Relaxed structures from a DFT study of C substituting for Si at the Σ9 (221)[1-10] symmetric tilt grain boundary in fluorite CoSi2

They can include metastable forms and reference structures, such as a clean host or a free molecule. Learned potentials proposed many of the starting structures, and made any amorphous part.

A periodic cell (CCo84Si167), relaxed in r2SCAN with the first 42 atoms held:
252
Lattice="11.276 0 0 0 11.276 0 0 0 24.9794" pbc="T T T"
Si 0.94 6.16 0.242
Si 4.698 6.16 0.242
Si 8.457 6.16 0.242
Co 2.819 4.987 0.597
Co 6.578 4.987 0.597
Co 10.336 4.987 0.597
Si 0.94 3.656 0.816
Si 4.698 3.656 0.816
Si 8.457 3.656 0.816
Si 2.819 9.243 1.074
Si 6.578 9.243 1.074
Si 10.336 9.243 1.074
Co 0.94 8.095 1.354
Co 4.698 8.095 1.354
Co 8.457 8.095 1.354
Si 2.819 6.859 1.876
Si 6.578 6.859 1.876
Si 10.336 6.859 1.876
Si 0.94 1.265 1.994
Si 4.698 1.265 1.994
Si 8.457 1.265 1.994
Si 0.94 6.903 22.986
Si 4.698 6.903 22.986
Si 8.457 6.903 22.986
Si 2.819 1.221 23.104
Si 6.578 1.221 23.104
Si 10.336 1.221 23.104
Co 0.94 2.457 23.626
Co 4.698 2.457 23.626
Co 8.457 2.457 23.626
Si 2.819 3.605 23.905
Si 6.578 3.605 23.905
Si 10.336 3.605 23.905
Si 0.94 9.294 24.164
Si 4.698 9.294 24.164
Si 8.457 9.294 24.164
Co 2.819 10.625 24.382
Co 6.578 10.625 24.382
Co 10.336 10.625 24.382
Si 0.94 0.522 24.738
Si 4.698 0.522 24.738
Si 8.457 0.522 24.738
Co 2.823 0.007 2.095
Co 6.582 0.005 2.102
Co 10.341 0.004 2.103
Si 6.59 4.382 2.75
Si 0.949 9.985 2.715
Si 4.706 9.985 2.712
Si 8.466 9.985 2.714
Si 2.83 4.392 2.754
Si 10.347 4.383 2.75
Co 0.951 3.137 3.112
Co 4.709 3.136 3.112
Co 8.469 3.134 3.114
Si 2.83 1.874 3.575
Si 6.589 1.872 3.579
Si 10.349 1.871 3.581
Si 0.956 7.502 3.616
Si 4.717 7.5 3.615
Si 8.474 7.5 3.615
Co 2.837 6.276 4.088
Co 6.598 6.264 4.075
Co 10.354 6.266 4.075
Si 2.843 10.665 4.405
Si 6.602 10.667 4.411
Si 10.361 10.668 4.412
Si 0.96 5.004 4.506
Si 4.718 5.003 4.508
Si 8.479 4.998 4.509
Co 0.966 9.418 4.882
Co 4.726 9.416 4.877
Co 8.483 9.418 4.881
Si 0.973 2.532 5.363
Si 4.731 2.532 5.363
Si 8.493 2.521 5.365
Si 2.849 8.158 5.404
Si 6.608 8.155 5.378
Si 10.364 8.156 5.38
Co 2.853 1.261 5.762
Co 6.61 1.26 5.771
Co 10.376 1.259 5.776
Si 0.979 0.005 6.236
Si 4.733 0.008 6.22
Si 8.494 0.008 6.224
Si 6.623 5.625 6.269
Si 10.374 5.628 6.27
Si 2.859 5.662 6.289
Co 0.986 4.385 6.735
Co 4.735 4.384 6.736
Co 8.503 4.366 6.74
Si 2.861 3.113 7.137
Si 6.619 3.113 7.15
Si 0.973 8.773 7.085
Si 4.757 8.773 7.08
Si 8.505 8.772 7.096
Si 10.388 3.109 7.16
Co 6.629 7.505 7.591
Co 10.383 7.508 7.595
Co 2.87 7.55 7.652
Si 6.631 0.646 7.999
Si 10.407 0.642 8.007
Si 2.87 0.651 7.982
Si 8.509 6.249 8.073
Si 0.986 6.264 8.059
Si 4.754 6.265 8.058
Co 1.01 10.638 8.437
Co 4.751 10.647 8.416
Co 8.52 10.664 8.423
Si 6.658 9.414 8.847
Si 8.53 3.746 8.938
Si 1.015 3.784 8.929
Si 4.753 3.79 8.93
Si 10.388 9.411 8.865
Si 2.882 9.45 8.892
Co 2.883 2.493 9.404
Co 6.622 2.509 9.414
Co 10.444 2.496 9.431
Si 1.023 1.223 9.814
Si 4.761 1.247 9.765
Si 8.528 1.266 9.756
Si 2.879 6.935 9.767
Si 6.639 6.922 9.759
Si 10.393 6.915 9.761
Co 8.524 5.625 10.36
Co 1.042 5.712 10.376
Co 4.724 5.721 10.381
Si 2.886 4.376 10.5
Si 6.612 4.411 10.5
Si 10.44 4.402 10.509
Si 0.985 10.017 10.595
Si 4.816 10.033 10.551
Si 8.534 10.018 10.61
Co 6.618 8.793 11.101
Co 10.411 8.775 11.11
Si 8.51 7.652 11.412
Si 1.114 7.755 11.467
Si 4.64 7.766 11.478
Si 6.604 1.925 11.681
Si 10.498 1.879 11.682
Si 2.864 2.046 11.702
Co 2.92 9.364 11.76
Co 4.649 0.524 11.932
Co 8.557 0.619 11.897
Co 1.181 0.48 11.96
Si 6.7 10.724 12.22
Si 10.454 10.71 12.255
Si 2.792 5.078 12.726
Si 6.541 5.092 12.74
Si 10.306 5.096 12.74
C 3.79 10.509 12.87
Co 0.925 6.276 13.058
Co 4.66 6.283 13.074
Co 8.429 6.267 13.087
Si 6.558 7.592 13.287
Si 10.323 7.601 13.296
Si 2.793 7.564 13.402
Si 4.677 2.029 13.538
Si 0.951 1.967 13.568
Si 8.446 2.009 13.561
Co 6.551 3.137 13.834
Co 10.347 3.134 13.81
Co 2.81 3.165 13.867
Si 2.606 9.961 14.247
Si 8.443 4.378 14.347
Si 0.923 4.397 14.35
Si 4.682 4.412 14.362
Co 4.616 11.188 14.444
Si 6.554 9.985 14.459
Si 10.279 10.012 14.494
Co 8.392 11.266 14.617
Co 0.857 11.266 14.676
Si 2.771 1.243 15.195
Si 6.514 1.256 15.189
Si 10.282 1.284 15.218
Si 0.909 6.886 15.222
Si 4.654 6.889 15.234
Si 8.418 6.877 15.23
Co 6.535 8.129 15.587
Co 10.293 8.121 15.59
Co 2.774 8.172 15.601
Si 4.63 9.405 16.033
Si 2.792 3.769 16.107
Si 6.546 3.765 16.093
Si 10.316 3.761 16.086
Si 0.885 9.392 16.091
Si 8.414 9.389 16.068
Co 0.914 5.004 16.548
Co 8.43 4.991 16.544
Co 4.667 5.007 16.557
Si 0.902 0.609 16.926
Si 4.659 0.593 16.871
Si 8.42 0.606 16.907
Si 2.787 6.279 16.979
Si 6.552 6.263 16.984
Si 10.307 6.259 16.985
Co 2.798 1.848 17.364
Co 6.529 1.846 17.356
Co 10.296 1.867 17.384
Si 6.545 8.742 17.831
Si 10.309 8.742 17.842
Si 2.787 8.754 17.844
Si 0.914 3.117 17.868
Si 4.669 3.123 17.876
Si 8.414 3.114 17.871
Co 4.673 10.017 18.232
Co 0.908 10.011 18.275
Co 8.427 10.008 18.253
Si 0.921 5.635 18.748
Si 8.437 5.633 18.743
Si 2.792 11.261 18.712
Si 6.552 11.264 18.712
Si 10.304 11.267 18.713
Si 4.678 5.639 18.752
Co 2.798 6.893 19.21
Co 6.559 6.891 19.208
Co 10.316 6.887 19.21
Si 2.803 2.509 19.584
Si 6.554 2.504 19.578
Si 10.316 2.513 19.593
Si 0.916 8.153 19.627
Si 4.679 8.162 19.613
Si 8.436 8.155 19.622
Co 0.926 3.768 20.088
Co 4.682 3.771 20.092
Co 8.433 3.768 20.087
Si 0.923 10.639 20.489
Si 4.684 10.636 20.467
Si 8.441 10.637 20.475
Si 2.804 5.022 20.563
Si 6.561 5.022 20.564
Si 10.319 5.016 20.561
Co 2.806 0.627 20.905
Co 6.562 0.625 20.904
Co 10.32 0.627 20.908
Si 0.927 1.858 21.364
Si 4.685 1.859 21.364
Si 8.441 1.858 21.364
Si 2.812 7.506 21.401
Si 6.571 7.506 21.398
Si 10.329 7.505 21.4
Co 0.932 8.771 21.871
Co 4.69 8.772 21.862
Co 8.449 8.772 21.867
Si 2.811 10.019 22.232
Si 6.567 10.019 22.231
Si 10.326 10.018 22.233
Si 0.935 4.343 22.258
Si 4.693 4.344 22.26
Si 8.45 4.343 22.257
Co 2.816 5.638 22.872
Co 6.575 5.639 22.872
Co 10.334 5.637 22.869

A slab (CCo84Si167), relaxed in r2SCAN with the first 42 atoms held:
252
Lattice="11.276 0 0 0 11.276 0 0 0 37.57" pbc="T T F"
Si 0.838 6.887 16.794
Si 4.597 6.887 16.794
Si 8.356 6.887 16.794
Si 2.748 1.218 16.913
Si 6.507 1.218 16.913
Si 10.266 1.218 16.913
Co 0.875 2.453 17.428
Co 4.633 2.453 17.428
Co 8.392 2.453 17.428
Si 2.754 3.601 17.701
Si 6.513 3.601 17.701
Si 10.271 3.601 17.701
Si 0.875 9.292 17.97
Si 4.634 9.292 17.97
Si 8.392 9.292 17.97
Co 2.731 10.625 18.199
Co 6.49 10.625 18.199
Co 10.249 10.625 18.199
Si 0.838 0.519 18.541
Si 4.596 0.519 18.541
Si 8.355 0.519 18.541
Si 1.045 6.157 19.025
Si 4.804 6.157 19.025
Si 8.562 6.157 19.025
Co 2.91 4.987 19.367
Co 6.669 4.987 19.367
Co 10.427 4.987 19.367
Si 1.008 3.654 19.596
Si 4.766 3.654 19.596
Si 8.525 3.654 19.596
Si 2.888 9.239 19.865
Si 6.646 9.239 19.865
Si 10.405 9.239 19.865
Co 1.008 8.091 20.138
Co 4.767 8.091 20.138
Co 8.525 8.091 20.138
Si 2.893 6.856 20.653
Si 6.652 6.856 20.653
Si 10.41 6.856 20.653
Si 1.044 1.249 20.772
Si 4.803 1.249 20.772
Si 8.562 1.249 20.772
Si 2.748 5.024 6.49
Si 6.506 5.024 6.49
Si 10.265 5.024 6.49
Co 0.867 6.328 6.802
Co 4.626 6.328 6.802
Co 8.385 6.328 6.802
Si 2.747 7.515 7.315
Si 6.506 7.515 7.315
Si 10.264 7.515 7.315
Si 0.867 1.932 7.374
Si 4.626 1.932 7.374
Si 8.384 1.932 7.374
Co 2.746 3.15 7.701
Co 6.505 3.15 7.701
Co 10.263 3.15 7.701
Si 0.867 4.426 8.097
Si 4.625 4.426 8.098
Si 8.384 4.426 8.097
Si 2.746 10.045 8.155
Si 6.505 10.045 8.155
Si 10.263 10.045 8.155
Co 0.866 11.248 8.526
Co 4.625 11.248 8.526
Co 8.383 11.248 8.526
Si 2.746 1.25 8.993
Si 6.504 1.25 8.992
Si 10.263 1.25 8.993
Si 0.868 6.909 9.006
Si 4.627 6.909 9.006
Si 8.386 6.909 9.006
Co 2.747 8.148 9.486
Co 6.506 8.148 9.487
Co 10.265 8.148 9.486
Si 2.745 3.778 9.894
Si 6.504 3.778 9.894
Si 10.263 3.778 9.894
Si 0.867 9.399 9.897
Si 4.625 9.398 9.897
Si 8.384 9.399 9.897
Co 0.865 5.032 10.329
Co 4.624 5.032 10.329
Co 8.383 5.032 10.329
Si 0.864 0.62 10.74
Si 4.622 0.62 10.74
Si 8.381 0.62 10.74
Si 2.744 6.264 10.802
Si 6.502 6.264 10.802
Si 10.261 6.264 10.801
Co 2.742 1.88 11.198
Co 6.5 1.88 11.197
Co 10.259 1.88 11.197
Si 0.861 3.137 11.651
Si 4.62 3.137 11.651
Si 8.378 3.137 11.651
Si 2.74 8.77 11.697
Si 6.499 8.77 11.697
Si 10.258 8.77 11.697
Co 0.862 10.029 12.105
Co 4.62 10.029 12.105
Co 8.379 10.029 12.105
Si 2.741 0.001 12.517
Si 6.499 0.001 12.517
Si 10.258 0.001 12.517
Si 0.86 5.642 12.553
Si 4.619 5.641 12.553
Si 8.377 5.641 12.553
Co 2.738 6.887 13.025
Co 6.497 6.887 13.025
Co 10.256 6.887 13.024
Si 2.738 2.519 13.41
Si 6.496 2.519 13.409
Si 10.255 2.519 13.41
Si 0.857 8.155 13.439
Si 4.616 8.155 13.439
Si 8.374 8.155 13.439
Co 0.857 3.772 13.884
Co 4.615 3.772 13.885
Co 8.373 3.771 13.885
Si 0.859 10.637 14.316
Si 4.617 10.637 14.316
Si 8.376 10.637 14.316
Si 2.734 5.017 14.364
Si 6.493 5.017 14.365
Si 10.251 5.017 14.364
Co 2.738 0.627 14.717
Co 6.497 0.627 14.717
Co 10.255 0.627 14.717
Si 0.858 1.861 15.166
Si 4.617 1.861 15.167
Si 8.375 1.861 15.167
Si 2.726 7.503 15.214
Si 6.485 7.503 15.214
Si 10.244 7.503 15.213
Co 0.851 8.763 15.686
Co 4.61 8.763 15.686
Co 8.369 8.763 15.686
Si 2.732 10.016 16.049
Si 6.491 10.016 16.049
Si 10.25 10.016 16.049
Si 0.854 4.339 16.059
Si 4.613 4.339 16.059
Si 8.371 4.339 16.059
Co 2.723 5.629 16.663
Co 6.481 5.629 16.667
Co 10.239 5.628 16.662
Co 2.92 11.266 20.905
Co 6.68 11.267 20.896
Co 10.438 11.266 20.887
Si 2.911 4.383 21.52
Si 6.665 4.381 21.518
Si 10.426 4.381 21.517
Si 1.032 9.973 21.518
Si 4.787 9.974 21.506
Si 8.547 9.973 21.499
Co 1.034 3.133 21.872
Co 4.789 3.128 21.88
Co 8.547 3.131 21.875
Si 6.674 1.87 22.341
Si 10.436 1.871 22.329
Si 2.916 1.869 22.356
Si 1.029 7.508 22.409
Si 4.791 7.493 22.401
Si 8.544 7.486 22.395
Co 10.428 6.262 22.85
Co 2.911 6.268 22.852
Co 6.671 6.253 22.86
Si 6.665 10.647 23.188
Si 10.423 10.647 23.179
Si 2.916 10.659 23.204
Si 1.035 5.001 23.263
Si 4.787 4.998 23.268
Si 8.557 4.992 23.278
Co 1.034 9.422 23.717
Co 4.793 9.405 23.683
Co 8.548 9.393 23.669
Si 1.031 2.522 24.108
Si 4.786 2.523 24.124
Si 8.551 2.514 24.111
Si 6.67 8.144 24.161
Si 10.43 8.147 24.16
Si 2.915 8.155 24.161
Co 10.418 1.243 24.495
Co 2.907 1.254 24.55
Co 6.663 1.252 24.524
Si 1.026 0.018 25.016
Si 4.798 0.002 24.999
Si 8.515 11.262 24.965
Si 6.7 5.613 25.062
Si 10.454 5.647 25.054
Si 2.919 5.67 25.063
Co 8.606 4.35 25.503
Co 1.056 4.383 25.474
Co 4.789 4.387 25.489
Si 6.681 3.133 25.845
Si 2.94 3.132 25.903
Si 10.48 3.085 25.896
Si 4.805 8.773 25.917
Si 8.547 8.75 25.899
Si 1.023 8.851 25.963
Co 6.68 7.498 26.378
Co 10.452 7.534 26.383
Co 2.894 7.571 26.393
Si 10.303 0.554 26.604
Si 2.917 0.638 26.729
Si 6.662 0.616 26.748
Si 8.577 6.246 26.824
Si 1.047 6.269 26.819
Si 4.784 6.266 26.831
Co 8.524 10.64 27.207
Co 4.769 10.679 27.236
Co 0.955 10.912 27.366
Si 1.082 3.773 27.643
Si 4.789 3.733 27.702
Si 8.691 3.675 27.696
Si 6.657 9.397 27.678
Si 10.419 9.404 27.68
Si 2.9 9.452 27.68
C 1.278 1.45 27.943
Co 6.737 2.51 28.028
Co 10.781 2.178 28.081
Co 2.847 2.41 28.163
Si 8.592 1.257 28.527
Si 4.858 1.289 28.553
Si 6.721 6.841 28.584
Si 2.931 6.897 28.597
Si 10.458 6.892 28.594
Co 8.631 5.543 29.018
Co 1.054 5.581 29.02
Co 4.805 5.609 29.041
Si 10.51 4.283 29.436
Si 6.694 4.381 29.394
Si 8.551 10.056 29.446
Si 2.945 4.38 29.471
Si 1.051 9.963 29.45
Si 4.844 10.065 29.466
Co 1.127 0.943 29.712
Co 2.922 8.826 29.886
Co 6.702 8.759 29.867
Co 10.46 8.814 29.891
Si 6.726 1.913 30.237
Si 1.06 7.524 30.197
Si 8.58 7.519 30.194
Si 4.812 7.562 30.195
Si 10.397 1.979 30.328
Si 3.079 2.034 30.427
Co 4.863 0.722 30.741
Co 8.589 0.715 30.712
Si 2.887 10.889 30.84
Si 10.534 10.863 30.863
Si 6.717 10.686 31.052

A slab (CCo84Si167), relaxed in r2SCAN with the first 42 atoms held:
252
Lattice="11.276 0 0 0 11.276 0 0 0 37.57" pbc="T T F"
Si 0.838 6.887 16.794
Si 4.597 6.887 16.794
Si 8.356 6.887 16.794
Si 2.748 1.218 16.913
Si 6.507 1.218 16.913
Si 10.266 1.218 16.913
Co 0.875 2.453 17.428
Co 4.633 2.453 17.428
Co 8.392 2.453 17.428
Si 2.754 3.601 17.701
Si 6.513 3.601 17.701
Si 10.271 3.601 17.701
Si 0.875 9.292 17.97
Si 4.634 9.292 17.97
Si 8.392 9.292 17.97
Co 2.731 10.625 18.199
Co 6.49 10.625 18.199
Co 10.249 10.625 18.199
Si 0.838 0.519 18.541
Si 4.596 0.519 18.541
Si 8.355 0.519 18.541
Si 1.045 6.157 19.025
Si 4.804 6.157 19.025
Si 8.562 6.157 19.025
Co 2.91 4.987 19.367
Co 6.669 4.987 19.367
Co 10.427 4.987 19.367
Si 1.008 3.654 19.596
Si 4.766 3.654 19.596
Si 8.525 3.654 19.596
Si 2.888 9.239 19.865
Si 6.646 9.239 19.865
Si 10.405 9.239 19.865
Co 1.008 8.091 20.138
Co 4.767 8.091 20.138
Co 8.525 8.091 20.138
Si 2.893 6.856 20.653
Si 6.652 6.856 20.653
Si 10.41 6.856 20.653
Si 1.044 1.249 20.772
Si 4.803 1.249 20.772
Si 8.562 1.249 20.772
Si 2.748 5.024 6.49
Si 6.506 5.024 6.49
Si 10.265 5.024 6.49
Co 0.868 6.327 6.802
Co 4.627 6.327 6.802
Co 8.385 6.327 6.802
Si 2.748 7.514 7.315
Si 6.506 7.515 7.315
Si 10.265 7.515 7.315
Si 0.868 1.931 7.373
Si 4.626 1.931 7.373
Si 8.385 1.931 7.373
Co 2.746 3.149 7.701
Co 6.505 3.149 7.701
Co 10.264 3.149 7.701
Si 0.867 4.425 8.097
Si 4.625 4.425 8.097
Si 8.384 4.425 8.097
Si 2.746 10.045 8.155
Si 6.505 10.045 8.155
Si 10.264 10.045 8.155
Co 0.866 11.248 8.526
Co 4.625 11.248 8.526
Co 8.384 11.248 8.526
Si 2.746 1.25 8.992
Si 6.505 1.25 8.992
Si 10.263 1.25 8.992
Si 0.869 6.908 9.006
Si 4.627 6.908 9.006
Si 8.386 6.908 9.006
Co 2.748 8.147 9.486
Co 6.506 8.147 9.487
Co 10.265 8.147 9.486
Si 2.746 3.777 9.894
Si 6.504 3.777 9.894
Si 10.263 3.777 9.894
Si 0.867 9.398 9.897
Si 4.626 9.398 9.897
Si 8.384 9.398 9.897
Co 0.866 5.031 10.329
Co 4.624 5.031 10.329
Co 8.383 5.031 10.329
Si 0.864 0.619 10.74
Si 4.622 0.619 10.74
Si 8.381 0.619 10.74
Si 2.744 6.264 10.802
Si 6.502 6.264 10.802
Si 10.261 6.264 10.802
Co 2.742 1.88 11.197
Co 6.501 1.88 11.197
Co 10.259 1.88 11.197
Si 0.862 3.137 11.651
Si 4.62 3.137 11.651
Si 8.379 3.137 11.651
Si 2.741 8.77 11.696
Si 6.499 8.77 11.697
Si 10.258 8.77 11.697
Co 0.862 10.028 12.104
Co 4.62 10.028 12.104
Co 8.379 10.028 12.105
Si 2.741 0.001 12.517
Si 6.5 0.001 12.517
Si 10.258 0.001 12.517
Si 0.86 5.641 12.553
Si 4.619 5.641 12.553
Si 8.377 5.641 12.553
Co 2.739 6.887 13.024
Co 6.497 6.887 13.025
Co 10.256 6.887 13.025
Si 2.738 2.519 13.409
Si 6.497 2.519 13.409
Si 10.255 2.519 13.409
Si 0.858 8.155 13.439
Si 4.616 8.155 13.439
Si 8.375 8.155 13.439
Co 0.857 3.771 13.884
Co 4.616 3.771 13.884
Co 8.374 3.771 13.884
Si 0.859 10.637 14.316
Si 4.618 10.637 14.316
Si 8.376 10.637 14.316
Si 2.734 5.017 14.363
Si 6.493 5.017 14.364
Si 10.252 5.017 14.364
Co 2.738 0.627 14.717
Co 6.497 0.627 14.717
Co 10.255 0.627 14.717
Si 0.858 1.861 15.166
Si 4.617 1.861 15.166
Si 8.376 1.861 15.167
Si 2.727 7.503 15.214
Si 6.485 7.503 15.214
Si 10.244 7.503 15.214
Co 0.852 8.763 15.686
Co 4.61 8.763 15.686
Co 8.369 8.763 15.686
Si 2.732 10.016 16.049
Si 6.491 10.015 16.049
Si 10.25 10.015 16.049
Si 0.855 4.339 16.059
Si 4.613 4.339 16.058
Si 8.372 4.339 16.058
Co 2.723 5.628 16.662
Co 6.482 5.628 16.664
Co 10.239 5.628 16.664
Co 2.921 11.268 20.898
Co 6.681 11.268 20.894
Co 10.438 11.268 20.895
Si 2.909 4.376 21.519
Si 6.668 4.379 21.519
Si 10.426 4.379 21.519
Si 1.031 9.977 21.501
Si 4.79 9.977 21.501
Si 8.549 9.976 21.503
Co 1.03 3.128 21.879
Co 4.793 3.128 21.878
Co 8.55 3.127 21.88
Si 6.676 1.868 22.346
Si 10.435 1.868 22.346
Si 2.918 1.871 22.354
Si 1.027 7.49 22.395
Si 4.785 7.49 22.394
Si 8.544 7.492 22.398
Co 2.907 6.256 22.848
Co 6.664 6.259 22.854
Co 10.426 6.259 22.854
Si 2.914 10.659 23.199
Si 6.673 10.654 23.195
Si 10.431 10.654 23.195
Si 1.03 4.991 23.275
Si 4.787 4.991 23.274
Si 8.546 4.998 23.261
Co 1.036 9.404 23.671
Co 4.794 9.404 23.67
Co 8.553 9.404 23.676
Si 1.039 2.524 24.128
Si 4.794 2.524 24.127
Si 8.555 2.53 24.129
Si 2.914 8.149 24.145
Si 6.674 8.15 24.158
Si 10.43 8.15 24.158
Co 2.917 1.264 24.542
Co 6.677 1.255 24.529
Co 10.432 1.255 24.53
Si 1.038 0.01 24.977
Si 4.795 0.009 24.977
Si 8.554 0.004 24.991
Si 2.915 5.622 25.048
Si 6.663 5.636 25.058
Si 10.444 5.635 25.058
Co 1.05 4.369 25.499
Co 4.783 4.371 25.498
Co 8.555 4.4 25.479
Si 6.679 3.135 25.872
Si 10.431 3.133 25.874
Si 1.037 8.749 25.887
Si 4.798 8.749 25.887
Si 8.557 8.768 25.905
Si 2.918 3.107 25.956
Co 2.918 7.496 26.358
Co 6.682 7.518 26.38
Co 10.432 7.517 26.38
Si 2.92 0.629 26.743
Si 6.687 0.623 26.745
Si 10.429 0.622 26.745
Si 1.033 6.261 26.82
Si 4.806 6.262 26.819
Si 8.557 6.261 26.849
Co 1.038 10.643 27.179
Co 4.806 10.644 27.18
Co 8.559 10.659 27.217
Si 2.923 9.401 27.606
Si 1.052 3.781 27.718
Si 4.788 3.782 27.717
Si 8.559 3.802 27.714
Si 6.688 9.42 27.666
Si 10.433 9.419 27.664
Co 6.69 2.508 28.064
Co 10.428 2.505 28.068
Co 2.921 2.449 28.2
Si 1.013 1.274 28.422
Si 4.833 1.276 28.425
Si 8.559 1.285 28.475
Si 2.921 6.919 28.584
Si 6.694 6.96 28.614
Si 10.426 6.961 28.613
Co 1.016 5.674 29.034
Co 4.827 5.675 29.032
Co 8.561 5.669 29.084
Si 6.683 4.393 29.439
Si 10.438 4.392 29.44
Si 2.923 4.484 29.417
Si 1.097 10.089 29.392
Si 4.749 10.09 29.393
Si 8.56 10.146 29.465
Co 2.923 8.875 29.853
Co 6.664 8.921 29.898
Co 10.457 8.921 29.898
Si 1.056 7.614 30.188
Si 4.792 7.613 30.188
Si 8.56 7.645 30.206
Si 6.444 1.948 30.309
Si 10.689 1.947 30.311
C 2.926 10.645 30.443
Co 1.59 0.736 30.509
Co 4.263 0.735 30.512
Co 8.565 0.809 30.642
Si 2.928 2.538 30.679
Si 6.505 10.902 31.016
Si 10.623 10.902 31.017
